Relaxed structures from a DFT study of the reaction Si2H6(g) → SiH3* + SiH3* (dissociative adsorption; the two halves go to the two atoms of one dimer) at whichever two nearby dimer atoms give the lowest path (bare Si and bare Si) on clean Si(001)-2×1

They can include metastable forms and reference structures, such as a clean host or a free molecule. Learned potentials proposed many of the starting structures, and made any amorphous part.

A slab (H38Si114), relaxed in r2SCAN+rVV10 with the first 64 atoms held:
152
Lattice="15.3748 0 0 0 15.3748 0 0 0 27.5" pbc="T T F"
H 1.922 0.789 6
H 5.766 0.789 6
H 9.609 0.789 6
H 13.453 0.789 6
H 1.922 3.055 6
H 5.766 3.055 6
H 9.609 3.055 6
H 13.453 3.055 6
H 1.922 4.633 6
H 5.766 4.633 6
H 9.609 4.633 6
H 13.453 4.633 6
H 1.922 6.899 6
H 5.766 6.899 6
H 9.609 6.899 6
H 13.453 6.899 6
H 1.922 8.476 6
H 5.766 8.476 6
H 9.609 8.476 6
H 13.453 8.476 6
H 1.922 10.742 6
H 5.766 10.742 6
H 9.609 10.742 6
H 13.453 10.742 6
H 1.922 12.32 6
H 5.766 12.32 6
H 9.609 12.32 6
H 13.453 12.32 6
H 1.922 14.586 6
H 5.766 14.586 6
H 9.609 14.586 6
H 13.453 14.586 6
Si 1.922 1.922 6.968
Si 5.766 1.922 6.968
Si 9.609 1.922 6.968
Si 13.453 1.922 6.968
Si 1.922 5.766 6.968
Si 5.766 5.766 6.968
Si 9.609 5.766 6.968
Si 13.453 5.766 6.968
Si 1.922 9.609 6.968
Si 5.766 9.609 6.968
Si 9.609 9.609 6.968
Si 13.453 9.609 6.968
Si 1.922 13.453 6.968
Si 5.766 13.453 6.968
Si 9.609 13.453 6.968
Si 13.453 13.453 6.968
Si 0 1.922 8.327
Si 3.844 1.922 8.327
Si 7.687 1.922 8.327
Si 11.531 1.922 8.327
Si 0 5.766 8.327
Si 3.844 5.766 8.327
Si 7.687 5.766 8.327
Si 11.531 5.766 8.327
Si 0 9.609 8.327
Si 3.844 9.609 8.327
Si 7.687 9.609 8.327
Si 11.531 9.609 8.327
Si 0 13.453 8.327
Si 3.844 13.453 8.327
Si 7.687 13.453 8.327
Si 11.531 13.453 8.327
Si 3.859 0 9.684
Si 7.622 0 9.681
Si 11.549 0 9.686
Si 15.313 0 9.685
Si 3.904 3.845 9.683
Si 7.672 3.844 9.686
Si 11.598 3.844 9.683
Si 15.36 3.844 9.688
Si 3.858 7.687 9.684
Si 7.623 7.687 9.68
Si 11.55 7.686 9.683
Si 15.309 7.687 9.68
Si 3.903 11.531 9.682
Si 7.672 11.531 9.684
Si 11.597 11.531 9.683
Si 15.355 11.533 9.685
Si 1.893 0.001 10.946
Si 9.643 3.842 10.941
Si 1.952 3.85 10.95
Si 1.888 7.688 10.937
Si 9.58 7.682 10.934
Si 1.946 11.535 10.941
Si 9.642 11.529 10.939
Si 9.577 15.372 10.939
Si 5.735 0 11.139
Si 13.425 0 11.145
Si 5.793 3.845 11.139
Si 13.483 3.844 11.147
Si 5.737 7.686 11.136
Si 13.425 7.686 11.142
Si 5.793 11.53 11.136
Si 13.481 11.53 11.147
Si 1.925 1.924 12.271
Si 9.609 1.919 12.266
Si 1.924 5.773 12.274
Si 9.612 5.765 12.267
Si 1.914 9.614 12.254
Si 9.614 9.602 12.259
Si 1.926 13.453 12.274
Si 9.608 13.45 12.268
Si 5.765 1.923 12.546
Si 5.763 5.767 12.547
Si 5.764 9.608 12.541
Si 5.765 13.451 12.543
Si 13.457 1.921 12.557
Si 13.463 5.768 12.555
Si 13.46 9.605 12.554
Si 13.453 13.454 12.555
Si 0.114 1.82 13.809
Si 7.79 1.812 13.798
Si 3.743 2.035 13.804
Si 11.422 2.024 13.805
Si 3.731 5.674 13.791
Si 11.428 5.66 13.804
Si 0.115 5.89 13.815
Si 7.791 5.87 13.796
Si 0.114 9.48 13.807
Si 7.796 9.495 13.784
Si 3.718 9.704 13.758
Si 11.425 9.711 13.801
Si 3.747 13.345 13.807
Si 11.421 13.347 13.808
Si 0.108 13.559 13.807
Si 7.788 13.557 13.798
Si 2.87 0.002 14.541
Si 10.524 -0.001 14.538
Si 8.674 3.842 14.532
Si 0.997 3.857 14.53
Si 10.538 7.685 14.543
Si 0.98 11.518 14.521
Si 8.669 11.525 14.527
Si 2.934 7.696 14.692
Si 3.22 3.858 15.247
Si 3.206 11.511 15.23
Si 0.648 0.001 15.257
Si 10.896 3.843 15.257
Si 0.615 7.688 15.318
Si 8.302 7.687 15.255
Si 10.889 11.526 15.257
Si 8.297 15.371 15.261
H 3.897 7.698 16.201
H 6.147 10.277 16.201
Si 3.93 8.431 17.579
Si 5.726 9.944 17.584
H 2.598 9.047 17.738
H 6.862 9.334 18.318
H 5.264 11.166 18.284
H 4.08 7.275 18.497

A slab (H38Si114), relaxed in r2SCAN+rVV10 with the first 64 atoms held:
152
Lattice="15.3748 0 0 0 15.3748 0 0 0 27.5" pbc="T T F"
H 1.922 0.789 6
H 5.766 0.789 6
H 9.609 0.789 6
H 13.453 0.789 6
H 1.922 3.055 6
H 5.766 3.055 6
H 9.609 3.055 6
H 13.453 3.055 6
H 1.922 4.633 6
H 5.766 4.633 6
H 9.609 4.633 6
H 13.453 4.633 6
H 1.922 6.899 6
H 5.766 6.899 6
H 9.609 6.899 6
H 13.453 6.899 6
H 1.922 8.476 6
H 5.766 8.476 6
H 9.609 8.476 6
H 13.453 8.476 6
H 1.922 10.742 6
H 5.766 10.742 6
H 9.609 10.742 6
H 13.453 10.742 6
H 1.922 12.32 6
H 5.766 12.32 6
H 9.609 12.32 6
H 13.453 12.32 6
H 1.922 14.586 6
H 5.766 14.586 6
H 9.609 14.586 6
H 13.453 14.586 6
Si 1.922 1.922 6.968
Si 5.766 1.922 6.968
Si 9.609 1.922 6.968
Si 13.453 1.922 6.968
Si 1.922 5.766 6.968
Si 5.766 5.766 6.968
Si 9.609 5.766 6.968
Si 13.453 5.766 6.968
Si 1.922 9.609 6.968
Si 5.766 9.609 6.968
Si 9.609 9.609 6.968
Si 13.453 9.609 6.968
Si 1.922 13.453 6.968
Si 5.766 13.453 6.968
Si 9.609 13.453 6.968
Si 13.453 13.453 6.968
Si 0 1.922 8.327
Si 3.844 1.922 8.327
Si 7.687 1.922 8.327
Si 11.531 1.922 8.327
Si 0 5.766 8.327
Si 3.844 5.766 8.327
Si 7.687 5.766 8.327
Si 11.531 5.766 8.327
Si 0 9.609 8.327
Si 3.844 9.609 8.327
Si 7.687 9.609 8.327
Si 11.531 9.609 8.327
Si 0 13.453 8.327
Si 3.844 13.453 8.327
Si 7.687 13.453 8.327
Si 11.531 13.453 8.327
Si 3.859 0 9.686
Si 7.626 0.001 9.683
Si 11.547 -0.001 9.686
Si 15.308 0 9.683
Si 3.909 3.843 9.68
Si 7.673 3.844 9.684
Si 11.597 3.843 9.68
Si 15.358 3.844 9.685
Si 3.861 7.687 9.685
Si 7.627 7.687 9.683
Si 11.55 7.689 9.684
Si 15.31 7.687 9.683
Si 3.908 11.531 9.681
Si 7.672 11.531 9.684
Si 11.593 11.531 9.683
Si 15.357 11.531 9.685
Si 1.889 0.001 10.941
Si 9.58 0.001 10.945
Si 1.954 3.844 10.939
Si 9.644 3.843 10.936
Si 1.89 7.687 10.942
Si 9.584 7.688 10.942
Si 1.953 11.532 10.937
Si 9.638 11.532 10.943
Si 5.737 0.001 11.14
Si 13.422 0.001 11.144
Si 5.794 3.843 11.137
Si 13.481 3.844 11.142
Si 5.738 7.685 11.14
Si 13.424 7.686 11.144
Si 5.795 11.532 11.139
Si 13.479 11.532 11.143
Si 1.92 1.924 12.267
Si 9.609 1.924 12.265
Si 1.922 5.764 12.269
Si 9.614 5.766 12.258
Si 1.921 9.611 12.266
Si 9.607 9.609 12.269
Si 1.922 13.452 12.266
Si 9.606 13.452 12.271
Si 5.767 1.923 12.548
Si 5.769 5.762 12.547
Si 5.764 9.61 12.545
Si 5.766 13.453 12.548
Si 13.441 1.924 12.553
Si 13.443 5.764 12.552
Si 13.45 9.61 12.553
Si 13.448 13.452 12.553
Si 0.1 1.815 13.8
Si 7.806 1.824 13.779
Si 3.739 2.029 13.8
Si 11.414 2.047 13.81
Si 11.416 5.641 13.808
Si 3.742 5.654 13.802
Si 0.102 5.869 13.801
Si 7.815 5.857 13.768
Si 0.106 9.504 13.803
Si 7.787 9.501 13.801
Si 3.739 9.719 13.799
Si 11.421 9.716 13.807
Si 3.739 13.343 13.801
Si 11.418 13.351 13.808
Si 0.105 13.553 13.802
Si 7.789 13.564 13.807
Si 2.858 -0.002 14.534
Si 10.534 0.014 14.526
Si 0.986 3.84 14.537
Si 2.861 7.687 14.532
Si 10.544 7.678 14.523
Si 1.001 11.529 14.537
Si 8.666 11.532 14.54
Si 8.607 3.841 14.685
Si 8.312 0.016 15.248
Si 8.314 7.674 15.236
Si 3.212 3.841 15.261
Si 10.924 3.843 15.316
Si 0.639 7.686 15.251
Si 3.226 11.531 15.267
Si 10.889 11.533 15.26
Si 0.634 15.373 15.25
H 7.88 3.695 16.294
H 6.104 5.327 16.508
Si 7.064 4.545 17.317
H 9.859 5.958 17.81
H 6.367 3.456 18.044
Si 8.623 5.742 18.593
H 8.005 7.029 18.993
H 8.925 4.929 19.8

A slab (H38Si114), relaxed in r2SCAN+rVV10 with the first 64 atoms held:
152
Lattice="15.3748 0 0 0 15.3748 0 0 0 27.5" pbc="T T F"
H 1.922 0.789 6
H 5.766 0.789 6
H 9.609 0.789 6
H 13.453 0.789 6
H 1.922 3.055 6
H 5.766 3.055 6
H 9.609 3.055 6
H 13.453 3.055 6
H 1.922 4.633 6
H 5.766 4.633 6
H 9.609 4.633 6
H 13.453 4.633 6
H 1.922 6.899 6
H 5.766 6.899 6
H 9.609 6.899 6
H 13.453 6.899 6
H 1.922 8.476 6
H 5.766 8.476 6
H 9.609 8.476 6
H 13.453 8.476 6
H 1.922 10.742 6
H 5.766 10.742 6
H 9.609 10.742 6
H 13.453 10.742 6
H 1.922 12.32 6
H 5.766 12.32 6
H 9.609 12.32 6
H 13.453 12.32 6
H 1.922 14.586 6
H 5.766 14.586 6
H 9.609 14.586 6
H 13.453 14.586 6
Si 1.922 1.922 6.968
Si 5.766 1.922 6.968
Si 9.609 1.922 6.968
Si 13.453 1.922 6.968
Si 1.922 5.766 6.968
Si 5.766 5.766 6.968
Si 9.609 5.766 6.968
Si 13.453 5.766 6.968
Si 1.922 9.609 6.968
Si 5.766 9.609 6.968
Si 9.609 9.609 6.968
Si 13.453 9.609 6.968
Si 1.922 13.453 6.968
Si 5.766 13.453 6.968
Si 9.609 13.453 6.968
Si 13.453 13.453 6.968
Si 0 1.922 8.327
Si 3.844 1.922 8.327
Si 7.687 1.922 8.327
Si 11.531 1.922 8.327
Si 0 5.766 8.327
Si 3.844 5.766 8.327
Si 7.687 5.766 8.327
Si 11.531 5.766 8.327
Si 0 9.609 8.327
Si 3.844 9.609 8.327
Si 7.687 9.609 8.327
Si 11.531 9.609 8.327
Si 0 13.453 8.327
Si 3.844 13.453 8.327
Si 7.687 13.453 8.327
Si 11.531 13.453 8.327
Si 3.869 0.001 9.689
Si 7.631 0.001 9.686
Si 3.903 3.843 9.68
Si 7.659 3.843 9.683
Si 11.574 3.845 9.689
Si 15.354 3.844 9.687
Si 3.867 7.686 9.687
Si 7.634 7.686 9.682
Si 11.564 7.69 9.674
Si 15.319 7.689 9.679
Si 3.901 11.533 9.678
Si 7.672 11.534 9.686
Si 11.588 11.531 9.688
Si 15.351 11.531 9.69
Si 11.55 15.371 9.681
Si 15.318 15.373 9.679
Si 1.896 0 10.94
Si 1.95 3.844 10.942
Si 1.896 7.688 10.941
Si 9.603 7.689 10.924
Si 1.949 11.531 10.941
Si 9.59 15.37 10.945
Si 9.615 3.849 10.955
Si 9.634 11.531 10.956
Si 5.782 3.839 11.141
Si 13.467 3.846 11.137
Si 5.748 7.679 11.143
Si 13.436 7.697 11.134
Si 5.786 11.54 11.13
Si 13.431 15.363 11.131
Si 5.747 0.009 11.154
Si 13.472 11.526 11.153
Si 1.923 1.92 12.268
Si 9.548 1.918 12.266
Si 1.922 5.766 12.27
Si 9.581 5.781 12.259
Si 1.919 9.609 12.27
Si 9.638 9.599 12.251
Si 1.921 13.453 12.266
Si 9.605 13.453 12.29
Si 13.473 1.913 12.527
Si 13.463 5.772 12.536
Si 5.748 9.618 12.525
Si 5.781 1.928 12.571
Si 5.771 5.757 12.554
Si 13.44 9.605 12.566
Si 5.763 13.452 12.551
Si 13.45 13.454 12.558
Si 7.789 9.57 13.735
Si 0.11 1.807 13.805
Si 7.81 1.913 13.835
Si 11.437 1.903 13.76
Si 3.74 2.032 13.803
Si 3.741 5.655 13.801
Si 7.81 5.721 13.791
Si 11.422 5.822 13.762
Si 0.107 5.877 13.805
Si 0.103 9.499 13.806
Si 3.736 9.721 13.802
Si 11.393 9.657 13.799
Si 3.735 13.348 13.803
Si 11.427 13.34 13.83
Si 0.108 13.559 13.804
Si 7.781 13.566 13.824
Si 2.855 0.005 14.538
Si 0.983 3.843 14.535
Si 10.43 3.856 14.53
Si 2.863 7.686 14.535
Si 0.991 11.528 14.538
Si 8.708 11.557 14.54
Si 10.448 15.324 14.55
Si 8.39 7.672 14.997
Si 10.796 7.718 15.014
Si 8.242 0.034 15.248
Si 8.234 3.837 15.181
Si 10.923 11.499 15.237
Si 3.205 3.844 15.26
Si 0.639 7.689 15.264
Si 3.216 11.534 15.265
Si 0.629 15.37 15.267
H 5.96 7.654 16.995
Si 7.436 7.79 17.128
Si 11.631 7.629 17.198
H 13.089 7.916 17.191
H 11.407 6.265 17.747
H 7.742 9.11 17.739
H 7.946 6.711 18.011
H 10.934 8.617 18.059

A slab (H38Si114), relaxed in r2SCAN+rVV10 with the first 64 atoms held:
152
Lattice="15.3748 0 0 0 15.3748 0 0 0 27.5" pbc="T T F"
H 1.922 0.789 6
H 5.766 0.789 6
H 9.609 0.789 6
H 13.453 0.789 6
H 1.922 3.055 6
H 5.766 3.055 6
H 9.609 3.055 6
H 13.453 3.055 6
H 1.922 4.633 6
H 5.766 4.633 6
H 9.609 4.633 6
H 13.453 4.633 6
H 1.922 6.899 6
H 5.766 6.899 6
H 9.609 6.899 6
H 13.453 6.899 6
H 1.922 8.476 6
H 5.766 8.476 6
H 9.609 8.476 6
H 13.453 8.476 6
H 1.922 10.742 6
H 5.766 10.742 6
H 9.609 10.742 6
H 13.453 10.742 6
H 1.922 12.32 6
H 5.766 12.32 6
H 9.609 12.32 6
H 13.453 12.32 6
H 1.922 14.586 6
H 5.766 14.586 6
H 9.609 14.586 6
H 13.453 14.586 6
Si 1.922 1.922 6.968
Si 5.766 1.922 6.968
Si 9.609 1.922 6.968
Si 13.453 1.922 6.968
Si 1.922 5.766 6.968
Si 5.766 5.766 6.968
Si 9.609 5.766 6.968
Si 13.453 5.766 6.968
Si 1.922 9.609 6.968
Si 5.766 9.609 6.968
Si 9.609 9.609 6.968
Si 13.453 9.609 6.968
Si 1.922 13.453 6.968
Si 5.766 13.453 6.968
Si 9.609 13.453 6.968
Si 13.453 13.453 6.968
Si 0 1.922 8.327
Si 3.844 1.922 8.327
Si 7.687 1.922 8.327
Si 11.531 1.922 8.327
Si 0 5.766 8.327
Si 3.844 5.766 8.327
Si 7.687 5.766 8.327
Si 11.531 5.766 8.327
Si 0 9.609 8.327
Si 3.844 9.609 8.327
Si 7.687 9.609 8.327
Si 11.531 9.609 8.327
Si 0 13.453 8.327
Si 3.844 13.453 8.327
Si 7.687 13.453 8.327
Si 11.531 13.453 8.327
Si 3.878 -0.001 9.694
Si 7.653 0.002 9.7
Si 11.564 -0.001 9.683
Si 15.322 -0.001 9.68
Si 3.892 3.843 9.672
Si 7.652 3.849 9.68
Si 11.571 3.845 9.69
Si 15.351 3.841 9.685
Si 3.876 7.687 9.689
Si 7.632 7.687 9.684
Si 11.56 7.688 9.673
Si 15.33 7.688 9.67
Si 3.894 11.532 9.673
Si 7.656 11.524 9.685
Si 11.572 11.532 9.695
Si 15.351 11.534 9.688
Si 1.945 3.84 10.94
Si 1.903 7.69 10.937
Si 9.601 7.7 10.931
Si 1.947 11.534 10.941
Si 1.901 15.371 10.941
Si 9.608 3.847 10.955
Si 9.612 11.539 10.964
Si 9.62 15.365 10.964
Si 5.767 3.841 11.125
Si 13.466 3.825 11.136
Si 13.444 7.694 11.11
Si 5.768 11.533 11.127
Si 13.468 11.551 11.142
Si 13.441 15.364 11.137
Si 5.753 7.692 11.157
Si 5.762 15.367 11.158
Si 1.92 1.919 12.267
Si 9.599 1.925 12.286
Si 1.923 5.766 12.26
Si 9.545 5.791 12.262
Si 1.922 9.609 12.265
Si 9.551 9.594 12.274
Si 1.919 13.453 12.274
Si 9.609 13.456 12.303
Si 5.759 1.931 12.546
Si 5.752 5.75 12.542
Si 13.498 5.768 12.501
Si 5.767 9.628 12.55
Si 13.478 9.61 12.515
Si 13.454 1.907 12.551
Si 5.774 13.437 12.556
Si 13.429 13.46 12.574
Si 11.473 5.748 13.738
Si 11.45 9.721 13.739
Si 0.105 1.803 13.804
Si 11.431 1.796 13.814
Si 3.734 2.03 13.801
Si 7.78 2.013 13.803
Si 3.73 5.655 13.8
Si 7.771 5.694 13.8
Si 0.117 5.875 13.799
Si 0.109 9.505 13.798
Si 3.737 9.724 13.801
Si 7.784 9.725 13.808
Si 3.741 13.336 13.802
Si 7.785 13.294 13.831
Si 11.389 13.477 13.815
Si 0.096 13.563 13.803
Si 0.982 3.836 14.533
Si 10.464 3.792 14.529
Si 2.856 7.692 14.53
Si 10.588 7.73 14.508
Si 0.98 11.538 14.541
Si 8.638 15.338 14.528
Si 2.864 15.368 14.536
Si 8.254 7.705 14.952
Si 10.697 11.556 15.022
Si 8.259 3.852 15.237
Si 10.862 15.342 15.196
Si 3.203 3.843 15.259
Si 0.627 7.69 15.259
Si 3.204 11.53 15.265
Si 8.274 11.503 15.325
Si 0.639 15.369 15.263
H 13.355 11.332 16.72
Si 11.894 11.333 17.02
Si 7.821 7.727 17.255
H 6.354 7.864 17.448
H 11.556 10.029 17.656
H 8.283 6.458 17.869
H 8.516 8.873 17.891
H 11.605 12.428 17.98

A slab (H38Si114), relaxed in r2SCAN+rVV10 with the first 64 atoms held:
152
Lattice="15.3748 0 0 0 15.3748 0 0 0 27.5" pbc="T T F"
H 1.922 0.789 6
H 5.766 0.789 6
H 9.609 0.789 6
H 13.453 0.789 6
H 1.922 3.055 6
H 5.766 3.055 6
H 9.609 3.055 6
H 13.453 3.055 6
H 1.922 4.633 6
H 5.766 4.633 6
H 9.609 4.633 6
H 13.453 4.633 6
H 1.922 6.899 6
H 5.766 6.899 6
H 9.609 6.899 6
H 13.453 6.899 6
H 1.922 8.476 6
H 5.766 8.476 6
H 9.609 8.476 6
H 13.453 8.476 6
H 1.922 10.742 6
H 5.766 10.742 6
H 9.609 10.742 6
H 13.453 10.742 6
H 1.922 12.32 6
H 5.766 12.32 6
H 9.609 12.32 6
H 13.453 12.32 6
H 1.922 14.586 6
H 5.766 14.586 6
H 9.609 14.586 6
H 13.453 14.586 6
Si 1.922 1.922 6.968
Si 5.766 1.922 6.968
Si 9.609 1.922 6.968
Si 13.453 1.922 6.968
Si 1.922 5.766 6.968
Si 5.766 5.766 6.968
Si 9.609 5.766 6.968
Si 13.453 5.766 6.968
Si 1.922 9.609 6.968
Si 5.766 9.609 6.968
Si 9.609 9.609 6.968
Si 13.453 9.609 6.968
Si 1.922 13.453 6.968
Si 5.766 13.453 6.968
Si 9.609 13.453 6.968
Si 13.453 13.453 6.968
Si 0 1.922 8.327
Si 3.844 1.922 8.327
Si 7.687 1.922 8.327
Si 11.531 1.922 8.327
Si 0 5.766 8.327
Si 3.844 5.766 8.327
Si 7.687 5.766 8.327
Si 11.531 5.766 8.327
Si 0 9.609 8.327
Si 3.844 9.609 8.327
Si 7.687 9.609 8.327
Si 11.531 9.609 8.327
Si 0 13.453 8.327
Si 3.844 13.453 8.327
Si 7.687 13.453 8.327
Si 11.531 13.453 8.327
Si 3.862 0 9.688
Si 7.624 0 9.683
Si 11.545 0 9.685
Si 15.311 0 9.681
Si 3.905 3.842 9.68
Si 7.672 3.842 9.686
Si 11.589 3.844 9.686
Si 15.355 3.844 9.686
Si 3.859 7.687 9.685
Si 7.629 7.687 9.678
Si 11.558 7.687 9.679
Si 15.312 7.687 9.682
Si 3.904 11.533 9.68
Si 7.672 11.533 9.686
Si 11.589 11.531 9.686
Si 15.355 11.531 9.686
Si 1.89 0 10.94
Si 9.576 0 10.943
Si 1.951 3.844 10.939
Si 1.89 7.687 10.943
Si 9.589 7.687 10.925
Si 1.951 11.531 10.94
Si 9.634 3.844 10.952
Si 9.634 11.531 10.952
Si 5.74 0 11.148
Si 13.425 0 11.139
Si 5.791 3.834 11.136
Si 13.478 3.848 11.144
Si 5.742 7.687 11.134
Si 13.43 7.687 11.144
Si 5.791 11.54 11.135
Si 13.478 11.526 11.144
Si 1.923 1.923 12.266
Si 9.611 1.918 12.276
Si 1.922 5.764 12.269
Si 9.645 5.776 12.253
Si 1.923 9.61 12.269
Si 9.645 9.599 12.252
Si 1.923 13.452 12.267
Si 9.611 13.457 12.277
Si 13.456 1.922 12.546
Si 5.755 5.759 12.533
Si 5.754 9.615 12.532
Si 13.456 13.453 12.546
Si 5.77 1.92 12.561
Si 13.446 5.767 12.557
Si 13.446 9.607 12.557
Si 5.77 13.454 12.56
Si 7.801 5.802 13.745
Si 7.801 9.571 13.744
Si 0.107 1.815 13.801
Si 7.8 1.802 13.821
Si 3.735 2.029 13.806
Si 11.434 2.022 13.805
Si 3.739 5.654 13.803
Si 11.407 5.718 13.795
Si 0.104 5.872 13.802
Si 0.104 9.501 13.803
Si 3.739 9.722 13.803
Si 11.407 9.657 13.795
Si 3.736 13.349 13.806
Si 11.434 13.352 13.805
Si 0.107 13.558 13.801
Si 7.799 13.571 13.821
Si 2.842 0.001 14.537
Si 0.99 3.845 14.538
Si 8.726 3.813 14.539
Si 2.863 7.688 14.533
Si 0.991 11.529 14.538
Si 8.724 11.56 14.539
Si 10.553 0 14.551
Si 8.465 7.687 15.004
Si 10.872 7.688 14.993
Si 10.939 3.863 15.224
Si 10.937 11.511 15.223
Si 0.617 -0.001 15.262
Si 8.328 -0.001 15.282
Si 3.215 3.843 15.266
Si 0.642 7.687 15.256
Si 3.216 11.533 15.266
H 5.955 7.685 16.89
Si 7.429 7.696 17.098
Si 11.641 7.688 17.203
H 13.127 7.687 17.214
H 7.815 6.493 17.879
H 11.145 6.48 17.911
H 7.8 8.92 17.854
H 11.146 8.897 17.91

A slab (H38Si114), relaxed in r2SCAN+rVV10 with the first 64 atoms held:
152
Lattice="15.3748 0 0 0 15.3748 0 0 0 27.5" pbc="T T F"
H 1.922 0.789 6
H 5.766 0.789 6
H 9.609 0.789 6
H 13.453 0.789 6
H 1.922 3.055 6
H 5.766 3.055 6
H 9.609 3.055 6
H 13.453 3.055 6
H 1.922 4.633 6
H 5.766 4.633 6
H 9.609 4.633 6
H 13.453 4.633 6
H 1.922 6.899 6
H 5.766 6.899 6
H 9.609 6.899 6
H 13.453 6.899 6
H 1.922 8.476 6
H 5.766 8.476 6
H 9.609 8.476 6
H 13.453 8.476 6
H 1.922 10.742 6
H 5.766 10.742 6
H 9.609 10.742 6
H 13.453 10.742 6
H 1.922 12.32 6
H 5.766 12.32 6
H 9.609 12.32 6
H 13.453 12.32 6
H 1.922 14.586 6
H 5.766 14.586 6
H 9.609 14.586 6
H 13.453 14.586 6
Si 1.922 1.922 6.968
Si 5.766 1.922 6.968
Si 9.609 1.922 6.968
Si 13.453 1.922 6.968
Si 1.922 5.766 6.968
Si 5.766 5.766 6.968
Si 9.609 5.766 6.968
Si 13.453 5.766 6.968
Si 1.922 9.609 6.968
Si 5.766 9.609 6.968
Si 9.609 9.609 6.968
Si 13.453 9.609 6.968
Si 1.922 13.453 6.968
Si 5.766 13.453 6.968
Si 9.609 13.453 6.968
Si 13.453 13.453 6.968
Si 0 1.922 8.327
Si 3.844 1.922 8.327
Si 7.687 1.922 8.327
Si 11.531 1.922 8.327
Si 0 5.766 8.327
Si 3.844 5.766 8.327
Si 7.687 5.766 8.327
Si 11.531 5.766 8.327
Si 0 9.609 8.327
Si 3.844 9.609 8.327
Si 7.687 9.609 8.327
Si 11.531 9.609 8.327
Si 0 13.453 8.327
Si 3.844 13.453 8.327
Si 7.687 13.453 8.327
Si 11.531 13.453 8.327
Si 3.866 -0.002 9.69
Si 7.632 0 9.693
Si 11.54 0.002 9.692
Si 15.311 0.001 9.682
Si 3.9 3.841 9.674
Si 7.675 3.85 9.69
Si 11.591 3.846 9.687
Si 15.358 3.842 9.682
Si 3.864 7.688 9.684
Si 7.628 7.686 9.682
Si 11.554 7.685 9.679
Si 15.319 7.685 9.675
Si 3.903 11.533 9.678
Si 7.662 11.528 9.685
Si 11.585 11.53 9.683
Si 15.361 11.533 9.683
Si 1.951 3.839 10.939
Si 1.895 7.689 10.938
Si 9.589 7.702 10.937
Si 1.953 11.532 10.942
Si 9.63 11.544 10.947
Si 1.891 15.371 10.94
Si 9.643 3.856 10.964
Si 9.58 15.372 10.972
Si 13.423 0 11.138
Si 5.783 3.832 11.126
Si 13.483 3.831 11.138
Si 5.741 7.699 11.142
Si 13.434 7.682 11.126
Si 5.778 11.538 11.137
Si 13.48 11.541 11.128
Si 5.743 15.359 11.154
Si 1.921 1.918 12.266
Si 9.608 1.934 12.289
Si 1.919 5.764 12.259
Si 9.611 5.803 12.282
Si 1.919 9.608 12.268
Si 9.551 9.613 12.253
Si 9.557 13.447 12.296
Si 1.919 13.453 12.273
Si 5.755 1.919 12.545
Si 5.725 5.755 12.515
Si 13.475 5.758 12.533
Si 5.763 9.623 12.547
Si 13.475 9.61 12.515
Si 13.45 13.455 12.546
Si 13.451 1.915 12.559
Si 5.785 13.441 12.572
Si 11.429 9.682 13.711
Si 0.108 1.805 13.805
Si 7.772 1.808 13.811
Si 3.732 2.023 13.804
Si 11.422 2.016 13.816
Si 11.466 5.622 13.809
Si 3.723 5.655 13.802
Si 7.744 5.792 13.754
Si 0.114 5.867 13.801
Si 0.105 9.501 13.799
Si 3.736 9.724 13.802
Si 7.786 9.726 13.785
Si 3.741 13.338 13.802
Si 7.804 13.387 13.842
Si 11.408 13.384 13.772
Si 0.099 13.559 13.803
Si 10.502 0.005 14.543
Si 0.993 3.834 14.536
Si 8.679 3.811 14.546
Si 2.852 7.695 14.531
Si 10.68 7.662 14.515
Si 0.98 11.532 14.542
Si 2.856 15.363 14.54
Si 8.341 7.73 14.951
Si 10.637 11.512 15.014
Si 8.288 15.32 15.165
Si 3.216 3.839 15.264
Si 10.904 3.832 15.266
Si 0.625 7.686 15.259
Si 3.204 11.531 15.265
Si 8.241 11.523 15.253
Si 0.63 15.368 15.267
H 13.354 11.368 16.603
Si 11.909 11.391 16.973
Si 7.795 7.65 17.225
H 6.326 7.83 17.353
H 11.6 10.135 17.709
H 8.174 6.319 17.768
H 11.667 12.555 17.863
H 8.499 8.715 17.978
